Relaxed surfaces of TiAs2 (Pnnm)

Miller indices refer to the conventional cell with roughly a = 8.9 Å, b = 13.2 Å, c = 3.5 Å. A slab's termination, or an adsorbate's site, needn't be the most stable one. Unless it was free, the lattice is the bulk crystal's, which may come from another functional.

A (100) slab (16 As and 8 Ti atoms), relaxed in RPBE:
24
Lattice="3.5296 0 0 0 13.3968 0 0 0 23.5362" pbc="T T F"
As 0 7.77 7.326
Ti 1.765 9.545 7.901
As 1.765 12.305 8.27
As 0 2.23 8.761
Ti 1.765 6.721 8.933
As 1.765 3.944 9.355
As 0 10.724 9.44
Ti 0 13.27 10.237
As 1.765 8.817 10.454
As 0 5.951 10.72
Ti 0 3.298 11.42
As 1.765 1.342 11.585
As 1.765 12.055 11.952
Ti 0 10.099 12.116
As 0 7.445 12.817
As 1.765 4.58 13.082
Ti 0 0.126 13.299
As 0 2.673 14.096
As 1.765 9.453 14.181
Ti 1.765 6.676 14.603
As 0 11.167 14.775
As 1.765 1.092 15.266
Ti 1.765 3.852 15.636
As 0 5.627 16.21

A (100) slab with O added as an adsorbate (32 As, 1 O and 16 Ti atoms), relaxed in RPBE with the first 28 atoms held:
49
Lattice="7.0593 0 0 0 13.3968 0 0 0 23.5362" pbc="T T F"
As 0 7.77 6.076
As 3.53 7.77 6.076
Ti 1.765 9.545 6.651
Ti 5.294 9.545 6.651
As 1.765 12.305 7.02
As 5.294 12.305 7.02
As 0 2.23 7.511
As 3.53 2.23 7.511
Ti 1.765 6.721 7.683
Ti 5.294 6.721 7.683
As 1.765 3.944 8.105
As 5.294 3.944 8.105
As 0 10.724 8.19
As 3.53 10.724 8.19
Ti 0 13.27 8.987
Ti 3.53 13.27 8.987
As 1.765 8.817 9.204
As 5.294 8.817 9.204
As 0 5.951 9.47
As 3.53 5.951 9.47
Ti 0 3.298 10.17
Ti 3.53 3.298 10.17
As 1.765 1.342 10.335
As 5.294 1.342 10.335
As 1.765 12.055 10.702
As 5.294 12.055 10.702
Ti 0 10.099 10.866
Ti 3.53 10.099 10.866
As 0 7.438 11.541
As 3.53 7.459 11.536
As 1.773 4.526 11.841
As 5.287 4.526 11.841
Ti 0 0.124 12.049
Ti 3.53 0.173 12.056
As 0 2.695 12.788
As 1.768 9.427 12.918
As 5.292 9.428 12.918
As 3.53 2.695 12.983
Ti 1.819 6.629 13.338
Ti 5.24 6.629 13.338
As 0 11.132 13.521
As 3.529 11.137 13.519
As 1.761 0.996 13.973
As 5.298 0.996 13.973
Ti 1.44 3.679 14.716
Ti 5.619 3.679 14.716
As 3.53 5.467 14.889
As 0 5.874 14.874
O 0 3.122 15.783

A (100) slab with O added as an adsorbate (32 As, 1 O and 16 Ti atoms), relaxed in RPBE with the first 28 atoms held:
49
Lattice="7.0593 0 0 0 13.3968 0 0 0 23.5362" pbc="T T F"
As 0 7.77 6.076
As 3.53 7.77 6.076
Ti 1.765 9.545 6.651
Ti 5.294 9.545 6.651
As 1.765 12.305 7.02
As 5.294 12.305 7.02
As 0 2.23 7.511
As 3.53 2.23 7.511
Ti 1.765 6.721 7.683
Ti 5.294 6.721 7.683
As 1.765 3.944 8.105
As 5.294 3.944 8.105
As 0 10.724 8.19
As 3.53 10.724 8.19
Ti 0 13.27 8.987
Ti 3.53 13.27 8.987
As 1.765 8.817 9.204
As 5.294 8.817 9.204
As 0 5.951 9.47
As 3.53 5.951 9.47
Ti 0 3.298 10.17
Ti 3.53 3.298 10.17
As 1.765 1.342 10.335
As 5.294 1.342 10.335
As 1.765 12.055 10.702
As 5.294 12.055 10.702
Ti 0 10.099 10.866
Ti 3.53 10.099 10.866
As 0.013 7.447 11.541
As 3.52 7.446 11.542
As 1.765 4.541 11.798
As 5.295 4.513 11.863
Ti -0.001 0.137 12.043
Ti 3.53 0.137 12.043
As 0.054 2.653 12.918
As 3.477 2.653 12.918
As 1.765 9.436 12.92
As 5.294 9.433 12.913
Ti 1.766 6.641 13.348
Ti 5.296 6.655 13.335
As 3.531 11.141 13.517
As 7.058 11.141 13.517
As 1.765 0.904 13.995
As 5.295 1.082 14.007
Ti 5.296 3.823 14.452
Ti 1.766 3.691 14.842
As 3.555 5.657 14.893
As 7.037 5.657 14.892
O 1.765 3.199 16.409

A (100) slab (32 As and 16 Ti atoms), relaxed in RPBE with the first 28 atoms held:
48
Lattice="7.0593 0 0 0 13.3968 0 0 0 23.5362" pbc="T T F"
As 0 7.77 6.076
As 3.53 7.77 6.076
Ti 1.765 9.545 6.651
Ti 5.294 9.545 6.651
As 1.765 12.305 7.02
As 5.294 12.305 7.02
As 0 2.23 7.511
As 3.53 2.23 7.511
Ti 1.765 6.721 7.683
Ti 5.294 6.721 7.683
As 1.765 3.944 8.105
As 5.294 3.944 8.105
As 0 10.724 8.19
As 3.53 10.724 8.19
Ti 0 13.27 8.987
Ti 3.53 13.27 8.987
As 1.765 8.817 9.204
As 5.294 8.817 9.204
As 0 5.951 9.47
As 3.53 5.951 9.47
Ti 0 3.298 10.17
Ti 3.53 3.298 10.17
As 1.765 1.342 10.335
As 5.294 1.342 10.335
As 1.765 12.055 10.702
As 5.294 12.055 10.702
Ti 0 10.099 10.866
Ti 3.53 10.099 10.866
As 0 7.449 11.567
As 3.53 7.456 11.572
As 1.766 4.58 11.834
As 5.293 4.58 11.834
Ti 0 0.127 12.052
Ti 3.53 0.127 12.053
As 0 2.683 12.838
As 3.53 2.674 12.848
As 1.766 9.449 12.932
As 5.293 9.449 12.932
Ti 1.765 6.675 13.351
Ti 5.295 6.675 13.35
As 0 11.169 13.518
As 3.529 11.166 13.523
As 1.761 1.098 14.015
As 5.298 1.098 14.015
Ti 1.763 3.845 14.389
Ti 5.296 3.845 14.388
As 0 5.624 14.958
As 3.53 5.622 14.959
